Relaxed structures from a DFT study of an O vacancy holding one H in amorphous InGaZnO4 of low density (5.53 g/cm³)

They can include metastable forms and reference structures, such as a clean host or a free molecule. Learned potentials proposed many of the starting structures, and made any amorphous part.

A periodic cell (Ga24HIn24O95Zn24, charge +1), relaxed in HSE06:
168
Lattice="13.0894 0 0 0 13.0894 0 0 0 13.0894" pbc="T T T"
In 1.133 0.231 0.072
Ga 9.463 2.48 0.112
Zn 3.682 4.196 0.089
Ga 4.038 0.87 0.209
O 7.696 2.214 0.17
O 9.793 6.909 0.204
O 8.089 9.528 0.209
O 9.636 4.329 0.254
In 9.748 10.821 0.342
O 11.618 12.021 0.342
In 12.979 10.316 0.575
O 4.675 2.521 0.777
O 1.87 3.688 0.754
Zn 11.488 7.607 0.797
O 4.298 10.534 0.885
O 13.074 6.253 0.98
O 5.513 8.081 1.119
Zn 5.792 11.766 1.122
Ga 6.441 2.134 1.386
O 1.412 8.968 1.401
Zn 2.562 10.971 1.414
O 2.945 0.074 1.47
O 10.448 1.866 1.536
O 11.232 9.482 1.524
O 0.161 1.183 1.589
Zn 7.377 8.655 1.701
O 4.277 5.301 1.852
In 9.32 5.662 1.917
O 9.316 12.062 2.002
O 6.111 0.43 2.127
Ga 1.076 2.676 2.069
Ga 5.672 6.511 2.061
O 0.818 11.522 2.081
In 11.24 0.03 2.19
O 7.5 6.636 2.17
O 6.582 10.52 2.433
Zn 4.765 9.415 2.476
O 12.775 3.716 2.743
Zn 4.166 3.482 2.786
Ga 11.088 2.893 2.924
O 6.133 3.217 2.89
O 10.969 6.817 2.866
In 12.898 5.774 2.972
Ga 8.087 11.35 3.119
O 2.46 2.407 3.333
Zn 1.643 8.688 3.282
Zn 2.712 0.391 3.369
O 9.903 4.209 3.362
Zn 3.299 6.106 3.44
O 3.151 9.918 3.418
O 4.841 7.379 3.608
In 11.08 9.745 3.555
O 8.963 9.813 3.625
O 1.55 6.766 3.772
Ga 0.383 11.455 3.823
O 11.664 11.721 3.756
Ga 5.881 0.21 3.893
O 11.377 1.383 3.96
O 4.253 12.757 4.435
O 0.318 9.672 4.462
O 7.391 12.387 4.512
Ga 6.626 3.199 4.629
O 3.65 4.541 4.598
O 1.633 12.398 4.738
Ga 10.856 6.763 4.755
O 8.265 2.485 5.032
O 12.371 5.777 5.033
O 7.445 7.727 5.016
Ga 5.68 8.118 5.071
O 5.849 1.596 5.22
Zn 2.266 3.189 5.153
O 10.614 8.536 5.216
Ga 8.77 8.942 5.235
In 3.522 10.894 5.17
O 5.372 9.887 5.415
In 9.481 4.031 5.54
O 6.373 4.76 5.496
O 9.401 6.032 5.501
Ga 11.35 1.249 5.785
Zn 1.04 6.331 5.752
In 7.994 0.702 6.023
Ga 4.593 5.219 6.083
O 11.078 3.046 6.213
Ga 0.754 9.594 6.327
Zn 6.687 10.9 6.375
O 9.932 0.289 6.473
O 2.636 1.727 6.451
O 5.318 6.948 6.502
In 4.493 0.815 6.63
O 1.193 4.212 6.579
In 7.525 6.211 6.551
O 2.607 9.55 6.584
O 8.295 9.973 6.621
O 2.8 6.441 6.705
O 0.254 7.9 6.752
In 1.348 12.989 6.779
O 12.797 1.105 6.886
O 3.391 12.133 6.979
O 0.008 11.115 7.064
O 6.452 12.703 7.086
In 12.415 3.983 7.369
O 4.259 4.094 7.433
Zn 3.831 7.996 7.426
H 2.62 5.911 7.489
O 8.585 4.489 7.567
Zn 2.482 3.318 7.771
O 11.559 5.803 8.022
Ga 12.15 7.549 8.035
O 8.366 7.265 8.085
Zn 8.896 9.14 8.276
Zn 9.621 0.242 8.425
O 4.929 9.336 8.389
In 11.51 11.101 8.446
O 8.047 1.421 8.491
O 10.983 8.915 8.494
In 3.432 10.754 8.514
O 4.99 1.335 8.686
O 9.423 11.3 8.704
Ga 6.555 0.372 8.83
O 1.427 0.065 8.949
In 9.629 5.87 8.879
Zn 12.841 1.147 9.032
Zn 8.038 3.344 9.076
O 12.271 3 9.21
Zn 4.829 3.422 9.162
O 11.272 0.051 9.318
O 1.827 9.979 9.469
O 2.932 3.003 9.578
Zn 1.958 8.082 9.618
O 13.087 7.52 9.672
O 6.446 4.085 9.882
Ga 5.87 8.811 9.894
In 3.031 1.026 9.984
O 7.703 9.156 10.029
O 3.747 12.125 10.101
O 6.701 12.175 10.086
O 9.596 4.244 10.307
O 5.364 7.088 10.254
O 12.238 10.772 10.363
In 8.491 11.074 10.535
In 1.046 11.586 10.543
Zn 13.08 5.875 10.596
Ga 11.21 3.31 10.686
O 10.203 6.906 10.666
In 11.586 8.769 10.681
Ga 3.433 6.545 10.894
Ga 6.169 5.551 10.953
Ga 5.21 11.765 11.151
O 0.115 0.351 11.31
O 5.356 9.951 11.266
O 9.954 9.686 11.525
In 11.186 13.003 11.49
O 12.128 4.605 11.617
O 10.528 1.962 11.726
O 4.467 5.172 11.718
O 1.607 5.856 11.697
O 7.742 6.155 11.685
In 8.578 8.116 11.834
Ga 9.566 5.503 11.908
O 9.282 12.305 11.932
O 2.757 1.102 12.029
O 3.14 7.967 12.079
O 12.671 8.528 12.446
O 1.44 11.297 12.575
O 5.355 12.831 12.623
Zn 4.533 9.036 12.769
Zn 0.497 4.632 12.92
In 1.38 7.53 13.037

A periodic cell (Ga24HIn24O95Zn24, charge +1), relaxed in r2SCAN:
168
Lattice="13.0894 0 0 0 13.0894 0 0 0 13.0894" pbc="T T T"
In 1.134 0.245 0.068
O 7.672 2.207 0.103
Ga 9.445 2.472 0.096
Ga 4.058 0.849 0.181
Zn 3.658 4.199 0.167
O 9.778 6.922 0.226
O 8.028 9.549 0.161
O 9.616 4.324 0.289
In 9.738 10.815 0.347
O 11.624 12.019 0.331
In 12.994 10.312 0.551
O 4.674 2.51 0.745
O 1.815 3.647 0.732
Zn 11.471 7.614 0.809
O 4.29 10.47 0.818
O 12.99 6.216 0.968
O 5.41 8.015 1.043
Zn 5.796 11.703 1.089
O 2.956 0.054 1.444
Ga 6.445 2.127 1.356
O 1.452 8.956 1.362
Zn 2.588 10.982 1.411
O 10.406 1.862 1.538
O 11.228 9.486 1.506
O 0.131 1.159 1.605
Zn 7.297 8.626 1.619
O 4.22 5.284 1.868
In 9.299 5.698 1.951
O 9.281 12.074 1.987
O 6.12 0.401 2.075
Ga 1.047 2.66 2.089
Ga 5.615 6.479 2.057
O 7.45 6.659 2.132
O 0.832 11.51 2.064
In 11.231 0.03 2.188
Zn 4.738 9.351 2.447
O 6.566 10.466 2.416
O 12.736 3.709 2.731
Zn 4.168 3.484 2.811
Ga 11.044 2.898 2.921
O 6.147 3.209 2.854
O 10.975 6.87 2.932
In 12.884 5.768 2.998
Ga 8.078 11.314 3.106
Zn 2.707 0.389 3.338
O 2.434 2.375 3.328
Zn 1.656 8.669 3.253
O 9.892 4.24 3.378
O 3.14 9.932 3.372
O 4.871 7.395 3.626
In 11.119 9.707 3.558
O 9.001 9.816 3.629
Zn 3.313 6.135 3.688
O 1.523 6.77 3.673
O 11.66 11.722 3.749
Ga 5.881 0.229 3.849
Ga 0.38 11.46 3.805
O 11.341 1.395 3.968
O 0.303 9.658 4.427
O 4.254 12.775 4.395
O 7.359 12.351 4.509
Ga 6.6 3.245 4.613
O 3.726 4.411 4.57
O 1.641 12.4 4.713
Ga 10.923 6.79 4.837
O 8.251 2.508 5.004
O 7.497 7.718 4.971
O 12.42 5.765 5.103
Ga 5.729 8.1 5.115
In 3.528 10.915 5.128
O 5.857 1.609 5.188
Zn 2.301 3.165 5.156
Ga 8.798 8.948 5.242
O 10.653 8.567 5.286
O 6.365 4.826 5.439
O 5.367 9.877 5.417
In 9.467 4.043 5.547
O 9.476 6.05 5.591
Ga 11.334 1.257 5.795
Zn 1.162 6.287 5.783
In 7.977 0.729 6.007
Ga 4.551 5.297 6.101
O 3.047 6.538 6.123
Zn 6.716 10.966 6.239
O 11.045 3.043 6.266
Ga 0.726 9.589 6.295
O 9.916 0.28 6.47
O 2.635 1.757 6.492
In 4.5 0.852 6.616
O 1.239 4.248 6.552
In 7.554 6.226 6.561
O 5.488 6.978 6.646
O 2.577 9.608 6.553
O 8.288 10.008 6.602
O 0.335 7.873 6.767
In 1.357 13.022 6.751
O 12.796 1.136 6.881
O 3.406 12.157 6.95
O 0.014 11.132 7.027
O 6.437 12.722 7.071
Zn 3.708 7.986 7.177
In 12.452 4 7.339
O 4.36 4.076 7.418
O 8.557 4.492 7.594
Zn 2.526 3.483 7.784
O 11.643 5.8 8.129
O 8.46 7.325 8.065
Ga 12.252 7.55 8.079
Zn 8.955 9.199 8.246
Zn 9.609 0.232 8.42
O 4.779 9.211 8.364
In 3.381 10.738 8.448
In 11.55 11.127 8.445
O 8.034 1.399 8.523
O 11.068 8.927 8.509
O 4.975 1.314 8.717
O 9.442 11.275 8.71
Ga 6.541 0.335 8.838
O 1.425 0.075 8.925
In 9.656 5.878 8.875
Zn 12.86 1.174 9.037
H 5.507 6.692 8.984
Zn 8.063 3.321 9.101
Zn 4.863 3.382 9.147
O 12.3 3.026 9.221
O 11.276 0.078 9.289
O 1.783 9.948 9.436
O 2.953 3.062 9.583
O 0.068 7.521 9.742
Zn 2.04 8.127 9.828
Ga 5.896 8.88 9.778
O 6.454 4 9.946
O 5.709 6.975 9.89
In 3.035 1.052 9.951
O 7.705 9.176 10.005
O 6.628 12.076 10.046
O 3.661 12.076 10.105
O 9.57 4.231 10.302
O 12.246 10.841 10.407
In 8.481 11.087 10.548
In 1.105 11.614 10.534
Zn 12.945 5.858 10.601
Ga 11.181 3.282 10.661
O 10.208 6.901 10.691
In 11.614 8.805 10.682
Ga 3.14 6.225 10.841
Ga 6.197 5.44 11.03
Ga 5.135 11.684 11.14
O 5.259 9.844 11.212
O 0.132 0.395 11.291
O 9.957 9.69 11.527
In 11.207 12.971 11.469
O 10.519 1.942 11.719
O 11.997 4.62 11.659
O 1.509 5.721 11.737
O 7.728 6.133 11.73
O 4.474 5.234 11.765
O 2.985 7.924 11.847
In 8.579 8.106 11.816
Ga 9.613 5.489 11.936
O 9.271 12.328 11.937
O 2.774 1.098 12.003
O 12.667 8.509 12.452
O 1.468 11.302 12.566
O 5.349 12.768 12.594
Zn 4.369 8.941 12.715
Zn 0.371 4.552 12.964
In 1.342 7.458 13.067

A periodic cell (Ga24HIn24O95Zn24, charge +1), relaxed in HSE06:
168
Lattice="13.0894 0 0 0 13.0894 0 0 0 13.0894" pbc="T T T"
In 1.134 0.242 0.064
O 7.678 2.204 0.14
Ga 9.443 2.473 0.096
Ga 4.048 0.848 0.169
Zn 3.687 4.205 0.173
O 9.769 6.91 0.214
O 8.06 9.526 0.166
O 9.606 4.324 0.265
In 9.734 10.815 0.338
O 11.606 12.011 0.333
In 12.975 10.317 0.566
O 4.683 2.499 0.718
O 1.835 3.64 0.737
Zn 11.456 7.607 0.825
O 4.282 10.478 0.837
O 13.011 6.226 0.969
O 5.416 8.023 1.068
Zn 5.777 11.716 1.099
O 2.951 0.058 1.438
Ga 6.429 2.119 1.366
O 1.427 8.974 1.368
Zn 2.566 10.974 1.395
O 10.429 1.86 1.517
O 11.224 9.486 1.528
O 0.142 1.161 1.591
Zn 7.296 8.616 1.611
O 4.24 5.278 1.872
In 9.287 5.671 1.931
O 9.288 12.066 1.98
O 6.11 0.399 2.09
Ga 1.054 2.658 2.083
Ga 5.614 6.481 2.067
O 7.45 6.633 2.122
O 0.821 11.513 2.071
In 11.227 0.03 2.177
O 6.574 10.469 2.409
Zn 4.737 9.366 2.457
O 12.739 3.712 2.713
Zn 4.155 3.51 2.837
Ga 11.053 2.896 2.904
O 6.121 3.176 2.879
O 10.962 6.804 2.889
In 12.897 5.763 2.984
Ga 8.07 11.33 3.097
Zn 2.706 0.388 3.337
O 2.423 2.377 3.339
Zn 1.636 8.68 3.256
O 9.866 4.203 3.356
O 3.139 9.92 3.395
O 4.888 7.388 3.639
In 11.099 9.756 3.563
O 1.52 6.774 3.657
O 8.998 9.857 3.656
O 11.668 11.742 3.746
Zn 3.317 6.168 3.761
Ga 0.384 11.466 3.811
Ga 5.869 0.231 3.86
O 11.339 1.394 3.95
O 0.298 9.675 4.442
O 4.248 12.759 4.394
O 7.358 12.367 4.499
Ga 6.578 3.236 4.633
O 3.72 4.413 4.597
O 1.635 12.403 4.726
Ga 10.902 6.769 4.786
O 8.224 2.51 5.038
O 7.506 7.713 4.974
O 12.421 5.79 5.07
Ga 5.744 8.096 5.12
In 3.531 10.909 5.135
O 5.835 1.599 5.204
Zn 2.298 3.16 5.175
O 10.645 8.545 5.229
Ga 8.8 8.946 5.236
O 5.365 9.868 5.426
In 9.475 4.021 5.531
O 6.353 4.81 5.47
O 9.466 6.02 5.549
Ga 11.343 1.259 5.774
Zn 1.153 6.301 5.785
In 7.978 0.716 5.995
Ga 4.551 5.307 6.121
O 3.058 6.565 6.082
O 11.082 3.056 6.215
Ga 0.725 9.595 6.302
Zn 6.718 10.95 6.258
O 9.913 0.31 6.457
O 2.644 1.754 6.508
In 7.568 6.211 6.546
In 4.496 0.838 6.629
O 1.221 4.254 6.577
O 5.499 6.981 6.647
O 2.574 9.623 6.564
O 8.286 9.982 6.606
O 0.344 7.882 6.789
In 1.362 13.017 6.758
O 12.792 1.104 6.868
O 0.006 11.122 7.047
O 3.404 12.154 6.951
O 6.459 12.719 7.07
Zn 3.721 8.008 7.16
In 12.437 4.005 7.346
O 4.331 4.146 7.473
O 8.585 4.487 7.586
Zn 2.523 3.494 7.803
O 11.631 5.803 8.105
O 8.465 7.295 8.05
Ga 12.243 7.546 8.079
Zn 8.954 9.17 8.245
Zn 9.624 0.229 8.404
O 4.787 9.239 8.371
O 8.048 1.396 8.534
O 11.059 8.914 8.508
In 3.386 10.752 8.459
In 11.546 11.108 8.454
O 4.994 1.313 8.698
O 9.452 11.274 8.694
Ga 6.557 0.34 8.832
O 1.419 0.062 8.934
In 9.662 5.871 8.87
Zn 12.838 1.157 9.009
H 5.511 6.715 8.972
Zn 8.065 3.324 9.091
O 12.267 3.009 9.197
Zn 4.862 3.368 9.154
O 11.274 0.054 9.304
O 1.813 9.973 9.468
O 2.955 3.024 9.589
O 0.046 7.52 9.744
Zn 2.022 8.135 9.809
Ga 5.898 8.893 9.781
In 3.029 1.032 9.95
O 6.458 4.005 9.942
O 5.71 6.989 9.877
O 7.708 9.179 10
O 3.717 12.097 10.075
O 6.663 12.093 10.05
O 9.581 4.244 10.304
O 12.248 10.802 10.388
In 8.504 11.082 10.523
In 1.068 11.608 10.543
Zn 12.99 5.851 10.607
Ga 11.186 3.289 10.664
O 10.193 6.898 10.683
In 11.607 8.79 10.688
Ga 3.155 6.281 10.874
Ga 6.194 5.45 11.01
Ga 5.167 11.699 11.129
O 5.28 9.859 11.217
O 0.114 0.37 11.306
O 9.956 9.687 11.515
In 11.193 12.992 11.481
O 12.056 4.589 11.639
O 10.507 1.948 11.71
O 7.714 6.152 11.719
O 4.482 5.251 11.754
O 1.528 5.752 11.752
In 8.59 8.109 11.81
Ga 9.573 5.494 11.922
O 2.993 7.935 11.909
O 9.28 12.307 11.922
O 2.762 1.068 11.993
O 12.649 8.519 12.464
O 1.438 11.303 12.569
O 5.342 12.768 12.592
Zn 4.391 8.96 12.726
Zn 0.405 4.563 12.969
In 1.327 7.487 13.073
